Relaxed surfaces of TaNb2C2 (R-3m)

Miller indices refer to the conventional cell with roughly a = 3.2 Å, c = 22.6 Å. A slab's termination, or an adsorbate's site, needn't be the most stable one. Unless it was free, the lattice is the bulk crystal's, which may come from another functional.

A (01-15) slab (12 C, 12 Nb and 6 Ta atoms), relaxed in r2SCAN:
30
Lattice="3.1516 0 0 1.5758 8.7647 0 0 0 27.0686" pbc="T T F"
C 3.153 4.715 7.556
Nb 1.578 6.153 7.636
C 3.152 1.566 7.706
Ta 1.577 3.146 7.843
Nb 1.576 0.129 7.988
C 1.577 3.272 9.946
Nb 3.153 4.774 9.866
C 1.576 0.11 10.123
Ta 3.152 1.693 10.072
Nb 1.575 7.359 10.257
Nb 1.576 3.337 12.142
C 3.152 1.845 12.275
Ta 1.576 0.258 12.358
C 1.576 7.446 12.462
Nb 3.151 5.954 12.594
Nb 3.152 1.926 14.474
C 1.576 0.433 14.606
Ta 1.576 7.622 14.71
C 3.151 6.035 14.793
Nb 1.576 4.542 14.927
Nb 1.577 0.52 16.811
C 1.576 7.77 16.946
Ta 3.151 6.186 16.996
C 1.575 4.607 17.122
Nb 3.15 3.105 17.203
Nb 1.575 7.751 19.08
Ta 1.575 4.734 19.225
Nb 1.573 1.726 19.432
C 3.151 6.314 19.363
C 3.15 3.164 19.512

A (01-15) slab with Nb2Ta beyond the crystal's formula (18 C, 20 Nb and 10 Ta atoms), relaxed in r2SCAN:
48
Lattice="3.1516 0 0 0 17.5294 0 0 0 24.7356" pbc="T T F"
C 0 4.594 7.53
C 1.576 13.525 7.549
Nb 1.576 6.106 7.644
C 1.576 10.355 7.692
Nb 0 14.979 7.661
Ta 1.576 3.147 7.832
Ta 0 11.949 7.826
Nb 1.576 0.093 7.987
Nb 0 8.916 7.969
Nb 0 4.741 9.841
C 0 12.048 9.93
Nb 1.576 13.557 9.859
C 1.576 3.251 9.969
C 1.576 0.108 10.126
Ta 0 1.689 10.122
C 0 8.872 10.09
Ta 1.576 10.469 10.057
Nb 1.576 7.352 10.251
Nb 0 16.145 10.29
Nb 1.576 3.345 12.146
Nb 0 12.104 12.122
C 0 1.85 12.289
Ta 0 9.031 12.34
C 1.576 10.609 12.263
Ta 1.576 0.265 12.396
C 1.576 7.446 12.446
C 0 16.216 12.472
Nb 0 5.951 12.59
Nb 1.576 14.721 12.614
Nb 1.576 10.68 14.445
Nb 0 1.944 14.484
C 1.576 0.424 14.645
Ta 1.576 7.606 14.614
C 0 9.187 14.61
Ta 0 16.356 14.678
C 0 6.045 14.767
C 1.576 14.777 14.806
Nb 1.576 4.555 14.894
Nb 0 13.269 14.877
Nb 0 9.203 16.748
Nb 1.576 0.38 16.766
Ta 0 6.149 16.904
Ta 1.576 14.876 16.91
C 0 16.47 17.043
Nb 0 3.19 17.091
Nb 1.576 11.846 17.075
C 1.576 4.702 17.206
C 0 13.301 17.187

A (01-15) slab with Ta beyond the crystal's formula (18 C, 18 Nb and 10 Ta atoms), relaxed in r2SCAN:
46
Lattice="3.1516 0 0 0 17.5294 0 0 0 24.7356" pbc="T T F"
C 1.576 13.496 7.547
Nb 0 14.944 7.643
C 1.576 10.336 7.722
C 0 1.607 7.773
Ta 0 11.945 7.839
Ta 1.576 3.044 7.917
Nb 1.576 0.098 8.046
Nb 0 8.938 8.012
Nb 0 4.824 9.882
C 0 12.058 9.938
Nb 1.576 13.568 9.861
C 1.576 3.307 9.999
Ta 0 1.708 10.117
C 0 8.903 10.094
Ta 1.576 10.48 10.056
C 1.576 0.111 10.174
Nb 1.576 7.365 10.225
Nb 0 16.124 10.3
Nb 0 12.113 12.124
Nb 1.576 3.349 12.198
C 0 1.846 12.345
Ta 0 9.027 12.318
C 1.576 10.615 12.255
Ta 1.576 0.269 12.418
C 1.576 7.449 12.391
Nb 0 5.947 12.537
C 0 16.21 12.48
Nb 1.576 14.713 12.612
Nb 1.576 10.702 14.436
Nb 0 1.931 14.511
C 1.576 0.393 14.641
Ta 1.576 7.587 14.619
C 0 9.185 14.562
C 0 5.989 14.737
Ta 0 16.345 14.68
C 1.576 14.767 14.798
Nb 1.576 4.472 14.853
Nb 0 13.257 14.874
Nb 1.576 0.358 16.723
Nb 0 9.198 16.689
Ta 0 6.252 16.818
Ta 1.576 14.88 16.897
C 1.576 7.689 16.963
C 0 16.489 17.013
Nb 1.576 11.881 17.093
C 0 13.329 17.188
